Relaxed structures from a DFT study of the etch step *Zr + *OH + HBr(g) → *Zr-Br + H2O(g) (HBr turning OH into H2O; once the site has reacted with 1 HBr) on bare monoclinic ZrO2(-111)

They can include metastable forms and reference structures, such as a clean host or a free molecule. Learned potentials proposed many of the starting structures, and made any amorphous part.

A slab (Br2H2O72Zr36), relaxed in r2SCAN+rVV10 with the first 36 atoms held:
112
Lattice="11.9703 0 0 -4.9808 11.1149 0 0 0 25" pbc="T T F"
O 8.003 3.232 6
O 2.352 6.937 6
O -3.298 10.642 6
O 10.682 0.442 6.446
O 5.031 4.147 6.446
O -0.619 7.852 6.446
O 4.436 0.532 6.537
O -1.214 4.237 6.537
O 5.106 7.942 6.537
O 8.232 0.659 6.927
Zr 9.528 2.347 6.899
O 2.582 4.364 6.927
Zr 3.877 6.052 6.899
O -3.069 8.069 6.927
Zr -1.773 9.757 6.899
O 1.8 2.027 7.142
O 8.12 5.732 7.142
O 2.47 9.437 7.142
Zr 3.832 2.599 7.155
Zr -1.819 6.304 7.155
Zr 4.501 10.009 7.155
Zr 6.307 0.128 7.431
Zr 0.589 0.353 7.428
Zr 0.657 3.833 7.431
Zr 6.909 4.058 7.428
Zr 6.976 7.538 7.431
Zr 1.258 7.763 7.428
O 5.876 2.143 7.948
O 0.226 5.848 7.948
O 6.546 9.553 7.948
O -0.562 2.257 8.149
O 5.758 5.962 8.149
O 0.108 9.667 8.149
O 8.593 3.098 8.498
O 2.943 6.803 8.498
O -2.708 10.508 8.498
O 3.767 2.959 9.138
O -1.873 6.663 9.132
O 4.447 10.374 9.14
O 6.7 0.217 9.513
O 1.044 3.91 9.515
O 7.361 7.629 9.51
O 0.252 0.311 9.729
O 6.556 4.01 9.737
O 0.912 7.715 9.745
Zr 5.543 2.073 10.045
Zr 6.206 9.479 10.047
Zr -0.094 5.769 10.056
O 4.254 0.467 10.191
O -1.396 4.167 10.205
O 4.918 7.888 10.208
Zr -0.288 2.292 10.286
Zr 6.039 6.012 10.308
Zr 0.405 9.698 10.3
Zr 8.606 3.611 10.507
Zr 2.957 7.308 10.535
Zr -2.669 11 10.489
O 9.74 1.728 10.6
O 4.092 5.434 10.596
O -1.551 9.124 10.621
Zr -2.856 7.523 10.747
Zr 8.447 0.134 10.767
Zr 2.797 3.867 10.767
O 1.79 1.879 11.084
O 8.085 5.597 11.067
O 2.472 9.306 11.079
O 7.301 1.99 11.309
O 1.652 5.684 11.298
O -3.997 9.398 11.292
O 4.548 2.95 11.643
O -1.142 6.578 11.649
O 5.263 10.386 11.659
O -0.228 2.784 12.338
O 6.073 6.546 12.329
O 0.454 10.247 12.299
O 8.93 3.641 12.637
O -2.377 11.069 12.638
O 3.278 7.349 12.676
O 8.138 0.072 12.875
O 2.424 3.749 12.88
O -3.179 7.47 12.854
Zr 1.544 1.779 13.256
O 0.818 7.611 13.34
Zr 7.706 2.06 13.412
Zr 7.719 5.576 13.386
Zr 2.127 9.224 13.387
Zr -3.611 9.47 13.369
Zr 2.075 5.796 13.474
Zr 4.544 3.287 13.615
Zr -1.128 7.023 13.613
Zr 5.222 10.741 13.634
O 0.274 0.216 13.689
O 6.591 3.849 13.677
O 5.76 1.506 13.804
Zr -1.256 3.612 13.822
O 0.122 5.238 13.924
O 6.465 8.97 13.899
Zr -0.493 10.952 13.892
O 4.105 5.257 14.032
Zr 5.096 7.265 13.975
O 9.67 1.733 14.227
O -1.735 9.072 14.248
O -2.341 5.436 14.325
O 4.039 9.225 14.299
O 3.298 1.739 14.368
O 6.674 6.394 14.828
O 1.007 10.051 14.813
O 0.388 2.68 14.918
H 0.886 3.247 15.515
Br 2.548 6.938 15.93
Br 7.443 0.884 16.467
H 8.331 1.775 17.142

A slab (Br2O71Zr36), relaxed in r2SCAN+rVV10 with the first 36 atoms held:
109
Lattice="11.9703 0 0 -4.9808 11.1149 0 0 0 25" pbc="T T F"
O 8 3.23 6
O 2.35 6.94 6
O -3.3 10.64 6
O 10.68 0.44 6.45
O 5.03 4.15 6.45
O -0.62 7.85 6.45
O 4.44 0.53 6.54
O -1.21 4.24 6.54
O 5.11 7.94 6.54
O 8.23 0.66 6.93
Zr 9.53 2.35 6.9
O 2.58 4.36 6.93
Zr 3.88 6.05 6.9
O -3.07 8.07 6.93
Zr -1.77 9.76 6.9
O 1.8 2.03 7.14
O 8.12 5.73 7.14
O 2.47 9.44 7.14
Zr 3.83 2.6 7.16
Zr -1.82 6.3 7.16
Zr 4.5 10.01 7.16
Zr 6.31 0.13 7.43
Zr 0.59 0.35 7.43
Zr 0.66 3.83 7.43
Zr 6.91 4.06 7.43
Zr 6.98 7.54 7.43
Zr 1.26 7.76 7.43
O 5.88 2.14 7.95
O 0.23 5.85 7.95
O 6.55 9.55 7.95
O -0.56 2.26 8.15
O 5.76 5.96 8.15
O 0.11 9.67 8.15
O 8.59 3.1 8.5
O 2.94 6.8 8.5
O -2.71 10.51 8.5
O 3.775 2.965 9.13
O -1.878 6.639 9.14
O 4.446 10.382 9.142
O 6.701 0.211 9.516
O 1.04 3.914 9.519
O 7.366 7.629 9.508
O 0.244 0.319 9.74
O 6.554 4.007 9.739
O 0.919 7.719 9.737
Zr -0.103 5.775 10.048
Zr 6.206 9.486 10.045
Zr 5.557 2.063 10.057
O 4.256 0.464 10.177
O 4.918 7.886 10.177
Zr -0.292 2.31 10.34
O -1.388 4.173 10.27
Zr 6.056 6.002 10.298
Zr 0.399 9.704 10.288
Zr 8.593 3.6 10.523
Zr 2.974 7.325 10.519
Zr -2.673 10.999 10.48
O 9.748 1.732 10.611
O 4.108 5.428 10.634
O -1.563 9.134 10.583
Zr 2.813 3.849 10.737
Zr 8.441 0.145 10.784
Zr -2.858 7.535 10.755
O 1.779 1.883 11.078
O 8.107 5.594 11.062
O 2.461 9.307 11.079
O 7.309 1.985 11.297
O 1.655 5.689 11.291
O -3.998 9.402 11.29
O 4.495 2.871 11.638
O -1.062 6.69 11.647
O 5.238 10.357 11.663
O 6.107 6.617 12.289
O 0.422 10.206 12.312
O -0.206 2.764 12.45
O -2.363 11.067 12.616
O 8.941 3.655 12.67
O 3.253 7.346 12.652
O -3.183 7.479 12.842
O 8.092 0.066 12.883
O 2.464 3.74 12.85
Zr 1.572 1.744 13.227
O 6.463 3.925 13.259
Zr 7.723 5.554 13.396
Zr 2.029 5.756 13.374
Zr 2.133 9.253 13.378
Zr -3.597 9.473 13.371
Zr 7.706 2.086 13.481
Zr 4.529 3.331 13.607
Zr -1.11 7.043 13.62
Zr 5.221 10.718 13.636
O 0.3 0.194 13.674
O 0.92 7.562 13.701
O 0.099 5.19 13.832
O 5.78 1.583 13.916
Zr -1.353 3.626 13.915
Zr 5.129 7.284 13.892
O 6.479 8.955 13.92
Zr -0.473 10.971 13.922
O 9.762 1.579 14.05
O 3.912 5.363 14.235
O -1.72 9.099 14.247
O 3.329 1.722 14.318
O -2.307 5.542 14.278
O 4.002 9.157 14.342
O 6.611 6.338 14.803
O 1.04 10.087 14.808
Br 0.504 2.696 15.699
Br 8.204 3.344 15.863

A slab (Br2O71Zr36), relaxed in r2SCAN+rVV10 with the first 36 atoms held:
109
Lattice="11.9703 0 0 -4.9808 11.1149 0 0 0 25" pbc="T T F"
O 8.003 3.232 6
O 2.352 6.937 6
O -3.298 10.642 6
O 10.682 0.442 6.446
O 5.031 4.147 6.446
O -0.619 7.852 6.446
O 4.436 0.532 6.537
O -1.214 4.237 6.537
O 5.106 7.942 6.537
O 8.232 0.659 6.927
Zr 9.528 2.347 6.899
O 2.582 4.364 6.927
Zr 3.877 6.052 6.899
O -3.069 8.069 6.927
Zr -1.773 9.757 6.899
O 1.8 2.027 7.142
O 8.12 5.732 7.142
O 2.47 9.437 7.142
Zr 3.832 2.599 7.155
Zr -1.819 6.304 7.155
Zr 4.501 10.009 7.155
Zr 6.307 0.128 7.431
Zr 0.589 0.353 7.428
Zr 0.657 3.833 7.431
Zr 6.909 4.058 7.428
Zr 6.976 7.538 7.431
Zr 1.258 7.763 7.428
O 5.876 2.143 7.948
O 0.226 5.848 7.948
O 6.546 9.553 7.948
O -0.562 2.257 8.149
O 5.758 5.962 8.149
O 0.108 9.667 8.149
O 8.593 3.098 8.498
O 2.943 6.803 8.498
O -2.708 10.508 8.498
O 3.773 2.959 9.138
O -1.874 6.655 9.132
O 4.441 10.391 9.149
O 6.715 0.216 9.521
O 1.038 3.904 9.518
O 7.353 7.642 9.51
O 0.251 0.324 9.724
O 6.545 4.004 9.734
O 0.92 7.72 9.757
Zr 5.549 2.057 10.046
Zr -0.095 5.774 10.062
Zr 6.178 9.506 10.083
O 4.261 0.459 10.168
O -1.388 4.168 10.245
O 4.902 7.889 10.203
Zr -0.299 2.295 10.304
Zr 6.037 6.029 10.295
Zr 0.426 9.714 10.304
Zr 8.581 3.624 10.471
Zr 2.953 7.302 10.545
Zr -2.659 10.97 10.452
O 9.734 1.762 10.613
O 4.089 5.426 10.59
O -1.531 9.115 10.605
Zr -2.864 7.531 10.736
Zr 8.5 0.118 10.838
Zr 2.808 3.875 10.755
O 1.81 1.866 11.034
O 8.065 5.622 11.028
O 2.479 9.309 11.116
O 7.301 1.985 11.322
O 1.635 5.661 11.301
O -3.982 9.413 11.281
O 4.532 2.903 11.663
O -1.161 6.562 11.664
O 5.277 10.413 11.681
O 6.037 6.558 12.316
O 0.48 10.302 12.309
O -0.2 2.712 12.451
O 8.89 3.725 12.569
O -2.329 11.05 12.587
O 3.234 7.296 12.663
O -3.197 7.495 12.837
O 2.405 3.716 12.877
O 8.198 0.111 12.978
Zr 1.641 1.701 13.109
O 0.788 7.575 13.335
Zr 7.669 2.094 13.407
Zr 7.66 5.636 13.369
Zr 2.121 9.194 13.387
Zr -3.627 9.491 13.366
Zr 2.024 5.757 13.497
Zr 4.535 3.288 13.634
O 6.556 3.884 13.587
Zr -1.157 7.051 13.624
O 0.337 0.269 13.714
Zr -1.444 3.69 13.72
O 6.456 8.964 13.816
Zr 5.243 10.707 13.886
Zr -0.461 10.937 13.936
O 5.796 1.536 13.993
O 0.096 5.151 13.983
O 4.075 5.233 14.029
Zr 5.034 7.252 13.972
O -1.735 9.078 14.231
O 4.018 9.135 14.229
O 3.282 1.709 14.349
O 9.549 2.014 14.343
O -2.399 5.498 14.312
O 6.631 6.408 14.822
O 0.998 9.991 14.814
Br 2.553 6.952 15.892
Br 5.598 10.923 16.458

A slab (Br2O71Zr36), relaxed in r2SCAN+rVV10 with the first 36 atoms held:
109
Lattice="11.9703 0 0 -4.9808 11.1149 0 0 0 25" pbc="T T F"
O 8.003 3.232 6
O 2.352 6.937 6
O -3.298 10.642 6
O 10.682 0.442 6.446
O 5.031 4.147 6.446
O -0.619 7.852 6.446
O 4.436 0.532 6.537
O -1.214 4.237 6.537
O 5.106 7.942 6.537
O 8.232 0.659 6.927
Zr 9.528 2.347 6.899
O 2.582 4.364 6.927
Zr 3.877 6.052 6.899
O -3.069 8.069 6.927
Zr -1.773 9.757 6.899
O 1.8 2.027 7.142
O 8.12 5.732 7.142
O 2.47 9.437 7.142
Zr 3.832 2.599 7.155
Zr -1.819 6.304 7.155
Zr 4.501 10.009 7.155
Zr 6.307 0.128 7.431
Zr 0.589 0.353 7.428
Zr 0.657 3.833 7.431
Zr 6.909 4.058 7.428
Zr 6.976 7.538 7.431
Zr 1.258 7.763 7.428
O 5.876 2.143 7.948
O 0.226 5.848 7.948
O 6.546 9.553 7.948
O -0.562 2.257 8.149
O 5.758 5.962 8.149
O 0.108 9.667 8.149
O 8.593 3.098 8.498
O 2.943 6.803 8.498
O -2.708 10.508 8.498
O 3.768 2.962 9.139
O -1.877 6.655 9.129
O 4.45 10.378 9.137
O 6.699 0.217 9.51
O 1.044 3.906 9.52
O 7.359 7.633 9.506
O 0.252 0.319 9.731
O 6.555 4.012 9.734
O 0.909 7.715 9.745
Zr 5.538 2.073 10.041
Zr 6.206 9.48 10.047
Zr -0.09 5.774 10.057
O 4.252 0.467 10.176
O -1.386 4.164 10.232
O 4.915 7.891 10.2
Zr -0.289 2.298 10.31
Zr 6.039 6.017 10.308
Zr 0.407 9.703 10.302
Zr 8.604 3.619 10.5
Zr 2.956 7.307 10.537
Zr -2.669 10.998 10.479
O 9.741 1.735 10.611
O 4.098 5.429 10.601
O -1.548 9.129 10.617
Zr -2.858 7.531 10.739
Zr 8.448 0.129 10.758
Zr 2.803 3.869 10.772
O 1.787 1.881 11.084
O 8.082 5.604 11.059
O 2.471 9.303 11.068
O 7.302 1.993 11.29
O 1.657 5.681 11.294
O -3.997 9.403 11.286
O -1.151 6.596 11.63
O 4.547 2.921 11.657
O 5.268 10.393 11.657
O 6.07 6.575 12.322
O 0.47 10.292 12.299
O -0.226 2.74 12.424
O 8.941 3.66 12.629
O -2.372 11.067 12.62
O 3.273 7.339 12.673
O -3.18 7.482 12.844
O 8.134 0.067 12.852
O 2.423 3.737 12.88
Zr 1.592 1.749 13.228
O 0.812 7.607 13.32
Zr 7.694 2.058 13.372
Zr 7.703 5.6 13.378
Zr 2.129 9.22 13.39
Zr -3.613 9.477 13.369
Zr 2.061 5.786 13.482
Zr 4.556 3.293 13.63
O 6.583 3.871 13.588
Zr -1.133 7.031 13.596
Zr 5.221 10.753 13.632
O 0.285 0.225 13.694
Zr -1.319 3.649 13.835
O 0.083 5.228 13.82
O 6.464 8.98 13.895
Zr -0.469 10.944 13.92
O 5.823 1.529 13.967
O 4.102 5.25 14.026
Zr 5.081 7.275 13.975
O -1.729 9.089 14.237
O 3.34 1.704 14.328
O 9.577 1.727 14.258
O -2.363 5.465 14.328
O 4.047 9.239 14.286
O 6.656 6.396 14.823
O 1.014 10.016 14.81
Br 0.471 2.73 15.678
Br 2.564 6.986 15.887
